Relaxed structures from a DFT study of MeSO3H adsorbed on bare Ru(0001)

They can include metastable forms and reference structures, such as a clean host or a free molecule. Learned potentials proposed many of the starting structures, and made any amorphous part.

A slab (CH4O3Ru64S), relaxed in r2SCAN+rVV10 with the first 32 atoms held:
73
Lattice="10.788 0 0 -5.394 9.3427 0 0 0 27" pbc="T T F"
Ru 0 1.557 5
Ru 2.697 1.557 5
Ru 5.394 1.557 5
Ru 8.091 1.557 5
Ru -1.349 3.893 5
Ru 1.349 3.893 5
Ru 4.045 3.893 5
Ru 6.743 3.893 5
Ru -2.697 6.229 5
Ru 0 6.229 5
Ru 2.697 6.229 5
Ru 5.394 6.229 5
Ru -4.045 8.564 5
Ru -1.349 8.564 5
Ru 1.349 8.564 5
Ru 4.045 8.564 5
Ru 1.349 0.779 7.126
Ru 4.045 0.779 7.126
Ru 6.743 0.779 7.126
Ru 9.44 0.779 7.126
Ru 0 3.114 7.126
Ru 2.697 3.114 7.126
Ru 5.394 3.114 7.126
Ru 8.091 3.114 7.126
Ru -1.349 5.45 7.126
Ru 1.349 5.45 7.126
Ru 4.045 5.45 7.126
Ru 6.743 5.45 7.126
Ru -2.697 7.786 7.126
Ru 0 7.786 7.126
Ru 2.697 7.786 7.126
Ru 5.394 7.786 7.126
Ru 2.706 1.554 9.247
Ru 8.101 1.552 9.245
Ru 1.358 3.887 9.243
Ru 4.051 3.885 9.248
Ru 6.752 3.887 9.246
Ru 0.009 6.225 9.243
Ru 2.703 6.223 9.247
Ru 5.406 6.222 9.23
Ru -4.036 8.56 9.25
Ru 1.352 8.558 9.248
Ru 4.058 8.557 9.242
Ru 5.401 1.55 9.254
Ru 0.007 1.555 9.255
Ru -1.337 3.889 9.254
Ru -2.688 6.223 9.253
Ru -1.34 8.557 9.252
Ru 1.345 0.797 11.324
Ru 4.091 0.801 11.285
Ru 6.748 0.771 11.298
Ru 9.429 0.764 11.294
Ru -0.006 3.134 11.292
Ru 2.719 3.13 11.293
Ru 5.393 3.111 11.297
Ru 8.098 3.112 11.295
Ru -1.333 5.433 11.292
Ru 1.349 5.445 11.3
Ru 6.737 5.429 11.287
Ru 4.056 5.455 11.297
Ru -2.692 7.766 11.33
Ru 0.021 7.785 11.295
Ru 2.713 7.787 11.303
Ru 5.354 7.762 11.272
O 1.557 0.791 13.604
O -2.81 7.883 13.63
H 5.149 8.14 13.565
S -3.731 8.828 14.237
O 5.648 8.206 14.454
H 3.15 0.146 15.866
C -3.243 9.058 15.902
H 1.446 0.395 16.374
H -3.232 8.087 16.39

A slab (CH4O3Ru64S), relaxed in r2SCAN+rVV10 with the first 32 atoms held:
73
Lattice="10.788 0 0 -5.394 9.3427 0 0 0 27" pbc="T T F"
Ru 0 1.557 5
Ru 2.697 1.557 5
Ru 5.394 1.557 5
Ru 8.091 1.557 5
Ru -1.349 3.893 5
Ru 1.349 3.893 5
Ru 4.045 3.893 5
Ru 6.743 3.893 5
Ru -2.697 6.229 5
Ru 0 6.229 5
Ru 2.697 6.229 5
Ru 5.394 6.229 5
Ru -4.045 8.564 5
Ru -1.349 8.564 5
Ru 1.349 8.564 5
Ru 4.045 8.564 5
Ru 1.349 0.779 7.126
Ru 4.045 0.779 7.126
Ru 6.743 0.779 7.126
Ru 9.44 0.779 7.126
Ru 0 3.114 7.126
Ru 2.697 3.114 7.126
Ru 5.394 3.114 7.126
Ru 8.091 3.114 7.126
Ru -1.349 5.45 7.126
Ru 1.349 5.45 7.126
Ru 4.045 5.45 7.126
Ru 6.743 5.45 7.126
Ru -2.697 7.786 7.126
Ru 0 7.786 7.126
Ru 2.697 7.786 7.126
Ru 5.394 7.786 7.126
Ru 2.709 1.552 9.238
Ru 8.099 1.552 9.241
Ru 1.359 3.888 9.247
Ru 4.053 3.888 9.246
Ru 6.753 3.887 9.249
Ru 0.009 6.224 9.242
Ru 2.706 6.223 9.247
Ru 5.404 6.221 9.234
Ru -1.341 8.56 9.25
Ru 4.056 8.559 9.247
Ru 0.011 1.551 9.251
Ru 5.403 1.551 9.253
Ru -1.339 3.891 9.25
Ru -2.69 6.225 9.252
Ru -4.036 8.558 9.256
Ru 1.355 8.558 9.251
Ru 1.337 0.798 11.291
Ru 4.066 0.797 11.292
Ru 6.746 0.775 11.296
Ru 9.45 0.771 11.299
Ru 0.008 3.112 11.298
Ru 2.7 3.106 11.298
Ru 5.397 3.116 11.298
Ru 8.096 3.115 11.296
Ru -1.337 5.423 11.289
Ru 1.352 5.448 11.297
Ru 6.735 5.424 11.291
Ru 4.056 5.454 11.298
Ru -2.69 7.781 11.341
Ru 0.029 7.788 11.289
Ru 2.708 7.78 11.298
Ru 5.369 7.784 11.29
O -2.429 7.806 13.531
H -4.713 8.884 13.459
H 6.167 6.079 14.007
O -4.47 8.86 14.436
S -3.284 7.877 14.718
C 6.723 6.314 14.919
H 7.51 5.581 15.089
H 6.057 6.381 15.777
O -2.661 8.276 15.928

A slab (CH4O3Ru64S), relaxed in r2SCAN+rVV10 with the first 32 atoms held:
73
Lattice="10.788 0 0 -5.394 9.3427 0 0 0 27" pbc="T T F"
Ru 0 1.557 5
Ru 2.697 1.557 5
Ru 5.394 1.557 5
Ru 8.091 1.557 5
Ru -1.349 3.893 5
Ru 1.349 3.893 5
Ru 4.045 3.893 5
Ru 6.743 3.893 5
Ru -2.697 6.229 5
Ru 0 6.229 5
Ru 2.697 6.229 5
Ru 5.394 6.229 5
Ru -4.045 8.564 5
Ru -1.349 8.564 5
Ru 1.349 8.564 5
Ru 4.045 8.564 5
Ru 1.349 0.779 7.126
Ru 4.045 0.779 7.126
Ru 6.743 0.779 7.126
Ru 9.44 0.779 7.126
Ru 0 3.114 7.126
Ru 2.697 3.114 7.126
Ru 5.394 3.114 7.126
Ru 8.091 3.114 7.126
Ru -1.349 5.45 7.126
Ru 1.349 5.45 7.126
Ru 4.045 5.45 7.126
Ru 6.743 5.45 7.126
Ru -2.697 7.786 7.126
Ru 0 7.786 7.126
Ru 2.697 7.786 7.126
Ru 5.394 7.786 7.126
Ru 2.713 1.546 9.231
Ru 0.008 1.555 9.241
Ru 8.095 1.554 9.242
Ru 1.35 3.894 9.237
Ru 4.053 3.883 9.225
Ru 6.755 3.883 9.243
Ru 5.407 6.233 9.238
Ru 1.36 8.561 9.247
Ru 5.397 1.549 9.261
Ru -1.344 3.888 9.253
Ru -2.68 6.225 9.26
Ru 0.011 6.224 9.255
Ru 2.699 6.226 9.258
Ru -4.035 8.556 9.253
Ru -1.339 8.56 9.256
Ru 4.052 8.558 9.252
Ru 1.35 0.738 11.281
Ru 4.051 0.755 11.298
Ru 6.749 0.768 11.3
Ru 9.432 0.759 11.289
Ru -0.028 3.074 11.32
Ru 2.686 3.094 11.34
Ru 5.413 3.126 11.312
Ru 8.103 3.09 11.285
Ru 6.736 5.428 11.309
Ru -1.364 5.463 11.291
Ru 1.368 5.487 11.326
Ru 4.098 5.463 11.287
Ru -2.676 7.788 11.297
Ru -0.008 7.8 11.295
Ru 2.709 7.812 11.292
Ru 5.401 7.825 11.288
O 5.41 4.708 12.862
O 0.431 2.972 13.449
S 1.812 3.603 13.36
O 1.677 5.114 13.464
H 5.561 4.875 13.798
C 2.538 3.159 14.927
H 2.606 2.073 14.961
H 3.527 3.61 14.973
H 1.885 3.546 15.71

A slab (CH4O3Ru64S), relaxed in rev-vdW-DF2 with the first 32 atoms held:
73
Lattice="10.8452 0 0 -5.4226 9.3922 0 0 0 27.1431" pbc="T T F"
Ru 0 1.565 5.026
Ru 2.711 1.565 5.026
Ru 5.423 1.565 5.026
Ru 8.134 1.565 5.026
Ru -1.356 3.914 5.026
Ru 1.356 3.914 5.026
Ru 4.066 3.914 5.026
Ru 6.779 3.914 5.026
Ru -2.711 6.262 5.026
Ru 0 6.262 5.026
Ru 2.711 6.262 5.026
Ru 5.423 6.262 5.026
Ru -4.066 8.609 5.026
Ru -1.356 8.609 5.026
Ru 1.356 8.609 5.026
Ru 4.066 8.609 5.026
Ru 1.356 0.783 7.164
Ru 4.066 0.783 7.164
Ru 6.779 0.783 7.164
Ru 9.49 0.783 7.164
Ru 0 3.131 7.164
Ru 2.711 3.131 7.164
Ru 5.423 3.131 7.164
Ru 8.134 3.131 7.164
Ru -1.356 5.479 7.164
Ru 1.356 5.479 7.164
Ru 4.066 5.479 7.164
Ru 6.779 5.479 7.164
Ru -2.711 7.827 7.164
Ru 0 7.827 7.164
Ru 2.711 7.827 7.164
Ru 5.423 7.827 7.164
Ru 0.006 1.563 9.303
Ru 2.718 1.563 9.298
Ru 5.426 1.559 9.301
Ru 8.142 1.562 9.293
Ru -1.346 3.911 9.301
Ru 1.364 3.909 9.291
Ru 4.071 3.907 9.295
Ru 6.786 3.909 9.293
Ru -2.705 6.257 9.302
Ru 0.007 6.259 9.291
Ru 2.715 6.257 9.294
Ru 5.432 6.258 9.281
Ru -4.059 8.607 9.297
Ru -1.348 8.604 9.3
Ru 1.357 8.604 9.296
Ru 4.077 8.605 9.285
Ru 4.11 0.805 11.347
Ru 5.383 7.8 11.332
Ru 1.347 0.798 11.388
Ru 6.781 0.776 11.358
Ru 9.476 0.773 11.352
Ru -0.005 3.15 11.353
Ru 2.728 3.145 11.356
Ru 5.422 3.129 11.358
Ru 8.139 3.13 11.356
Ru -1.34 5.462 11.353
Ru 1.355 5.475 11.36
Ru 4.076 5.485 11.359
Ru 6.769 5.461 11.35
Ru -2.704 7.807 11.39
Ru 0.021 7.827 11.356
Ru 2.725 7.828 11.362
O 1.494 0.748 13.688
O -2.752 7.935 13.697
H 5.28 7.909 13.653
S -3.735 8.829 14.319
O 5.735 8.103 14.56
H 3.147 0.215 15.946
C -3.244 9.094 15.994
H 1.421 0.328 16.478
H -3.151 8.118 16.481

A slab (CH4O3Ru64S), relaxed in vdW-DF2 with the first 32 atoms held:
73
Lattice="11.1785 0 0 -5.5893 9.6809 0 0 0 27.9774" pbc="T T F"
Ru 0 1.613 5.181
Ru 2.795 1.613 5.181
Ru 5.589 1.613 5.181
Ru 8.384 1.613 5.181
Ru -1.398 4.034 5.181
Ru 1.398 4.034 5.181
Ru 4.191 4.034 5.181
Ru 6.987 4.034 5.181
Ru -2.795 6.455 5.181
Ru 0 6.455 5.181
Ru 2.795 6.455 5.181
Ru 5.589 6.455 5.181
Ru -4.191 8.874 5.181
Ru -1.398 8.874 5.181
Ru 1.398 8.874 5.181
Ru 4.191 8.874 5.181
Ru 1.398 0.807 7.384
Ru 4.191 0.807 7.384
Ru 6.987 0.807 7.384
Ru 9.782 0.807 7.384
Ru 0 3.227 7.384
Ru 2.795 3.227 7.384
Ru 5.589 3.227 7.384
Ru 8.384 3.227 7.384
Ru -1.398 5.647 7.384
Ru 1.398 5.647 7.384
Ru 4.191 5.647 7.384
Ru 6.987 5.647 7.384
Ru -2.795 8.068 7.384
Ru 0 8.068 7.384
Ru 2.795 8.068 7.384
Ru 5.589 8.068 7.384
Ru 0.007 1.61 9.591
Ru 2.8 1.61 9.584
Ru 5.593 1.608 9.584
Ru 8.392 1.611 9.578
Ru -1.389 4.032 9.585
Ru 1.405 4.029 9.577
Ru 4.195 4.027 9.579
Ru 6.994 4.03 9.578
Ru 2.798 6.449 9.579
Ru -2.788 6.452 9.59
Ru 0.007 6.452 9.576
Ru 5.598 6.452 9.569
Ru -4.185 8.872 9.588
Ru -1.391 8.869 9.585
Ru 1.398 8.869 9.58
Ru 4.202 8.87 9.57
Ru 1.386 0.825 11.734
Ru 4.236 0.83 11.693
Ru 6.988 0.8 11.704
Ru 9.768 0.799 11.698
Ru -0.005 3.245 11.701
Ru 2.81 3.239 11.703
Ru 5.588 3.226 11.704
Ru 8.389 3.226 11.703
Ru -1.382 5.631 11.701
Ru 1.396 5.643 11.707
Ru 6.977 5.631 11.699
Ru 4.202 5.654 11.706
Ru -2.782 8.045 11.734
Ru 5.548 8.038 11.683
Ru 0.019 8.069 11.702
Ru 2.807 8.068 11.707
O 1.527 0.715 14.248
O -2.819 8.207 14.244
H 5.561 8.064 14.285
S -3.8 9.096 14.885
O 5.987 8.305 15.161
H 3.222 0.216 16.554
C -3.315 9.365 16.596
H 1.504 0.283 17.075
H -3.202 8.394 17.07

A slab (CH4O3Ru64S), relaxed in rev-vdW-DF2 with the first 32 atoms held:
73
Lattice="10.8452 0 0 -5.4226 9.3922 0 0 0 27.1431" pbc="T T F"
Ru 0 1.565 5.026
Ru 2.711 1.565 5.026
Ru 5.423 1.565 5.026
Ru 8.134 1.565 5.026
Ru -1.356 3.914 5.026
Ru 1.356 3.914 5.026
Ru 4.066 3.914 5.026
Ru 6.779 3.914 5.026
Ru -2.711 6.262 5.026
Ru 0 6.262 5.026
Ru 2.711 6.262 5.026
Ru 5.423 6.262 5.026
Ru -4.066 8.609 5.026
Ru -1.356 8.609 5.026
Ru 1.356 8.609 5.026
Ru 4.066 8.609 5.026
Ru 1.356 0.783 7.164
Ru 4.066 0.783 7.164
Ru 6.779 0.783 7.164
Ru 9.49 0.783 7.164
Ru 0 3.131 7.164
Ru 2.711 3.131 7.164
Ru 5.423 3.131 7.164
Ru 8.134 3.131 7.164
Ru -1.356 5.479 7.164
Ru 1.356 5.479 7.164
Ru 4.066 5.479 7.164
Ru 6.779 5.479 7.164
Ru -2.711 7.827 7.164
Ru 0 7.827 7.164
Ru 2.711 7.827 7.164
Ru 5.423 7.827 7.164
Ru 0.007 1.563 9.29
Ru 2.726 1.555 9.281
Ru 5.425 1.559 9.309
Ru 8.136 1.563 9.289
Ru -1.353 3.91 9.3
Ru 1.355 3.916 9.287
Ru 4.073 3.905 9.275
Ru 6.79 3.904 9.29
Ru -2.696 6.258 9.307
Ru 0.009 6.257 9.303
Ru 2.713 6.26 9.307
Ru 5.434 6.266 9.285
Ru -4.058 8.604 9.3
Ru -1.347 8.607 9.303
Ru 1.366 8.607 9.294
Ru 4.072 8.604 9.298
Ru 1.358 0.741 11.342
Ru 9.48 0.764 11.349
Ru 8.146 3.106 11.346
Ru 4.117 5.495 11.348
Ru 5.429 7.867 11.349
Ru 4.071 0.761 11.358
Ru 6.785 0.773 11.361
Ru -0.032 3.09 11.381
Ru 2.701 3.109 11.399
Ru 5.441 3.139 11.371
Ru -1.372 5.492 11.352
Ru 1.374 5.519 11.388
Ru 6.773 5.459 11.368
Ru -2.692 7.829 11.358
Ru -0.007 7.841 11.355
Ru 2.722 7.853 11.352
O 5.44 4.728 12.919
S 1.817 3.621 13.431
O 0.417 2.987 13.515
O 1.68 5.149 13.53
H 5.581 4.878 13.87
C 2.52 3.186 15.028
H 2.587 2.092 15.07
H 3.516 3.642 15.088
H 1.848 3.581 15.801

A slab (CH4O3Ru64S), relaxed in vdW-DF2 with the first 32 atoms held:
73
Lattice="11.1785 0 0 -5.5893 9.6809 0 0 0 27.9774" pbc="T T F"
Ru 0 1.613 5.181
Ru 2.795 1.613 5.181
Ru 5.589 1.613 5.181
Ru 8.384 1.613 5.181
Ru -1.398 4.034 5.181
Ru 1.398 4.034 5.181
Ru 4.191 4.034 5.181
Ru 6.987 4.034 5.181
Ru -2.795 6.455 5.181
Ru 0 6.455 5.181
Ru 2.795 6.455 5.181
Ru 5.589 6.455 5.181
Ru -4.191 8.874 5.181
Ru -1.398 8.874 5.181
Ru 1.398 8.874 5.181
Ru 4.191 8.874 5.181
Ru 1.398 0.807 7.384
Ru 4.191 0.807 7.384
Ru 6.987 0.807 7.384
Ru 9.782 0.807 7.384
Ru 0 3.227 7.384
Ru 2.795 3.227 7.384
Ru 5.589 3.227 7.384
Ru 8.384 3.227 7.384
Ru -1.398 5.647 7.384
Ru 1.398 5.647 7.384
Ru 4.191 5.647 7.384
Ru 6.987 5.647 7.384
Ru -2.795 8.068 7.384
Ru 0 8.068 7.384
Ru 2.795 8.068 7.384
Ru 5.589 8.068 7.384
Ru 0.005 1.613 9.574
Ru 2.81 1.607 9.569
Ru 5.591 1.608 9.598
Ru 8.385 1.612 9.573
Ru -1.393 4.029 9.587
Ru 1.397 4.036 9.575
Ru 4.195 4.022 9.565
Ru 6.998 4.024 9.576
Ru -2.78 6.449 9.595
Ru 0.01 6.45 9.59
Ru 2.794 6.454 9.595
Ru 5.602 6.46 9.569
Ru -4.183 8.867 9.582
Ru -1.389 8.872 9.588
Ru 1.407 8.872 9.578
Ru 4.197 8.868 9.581
Ru 1.401 0.758 11.682
Ru 4.195 0.785 11.704
Ru 6.993 0.798 11.706
Ru 9.77 0.788 11.694
Ru -0.04 3.178 11.728
Ru 5.608 3.222 11.719
Ru 8.399 3.199 11.693
Ru 6.988 5.631 11.718
Ru -1.417 5.662 11.697
Ru 1.417 5.7 11.733
Ru 4.241 5.674 11.689
Ru -2.774 8.069 11.703
Ru -0.009 8.083 11.701
Ru 2.808 8.096 11.697
Ru 5.594 8.115 11.693
Ru 2.787 3.199 11.752
O 5.605 4.884 13.317
O 0.462 3.094 13.944
S 1.87 3.741 13.893
O 1.739 5.285 13.953
H 5.719 5.038 14.269
C 2.557 3.33 15.542
H 2.612 2.245 15.61
H 3.546 3.779 15.604
H 1.877 3.747 16.284
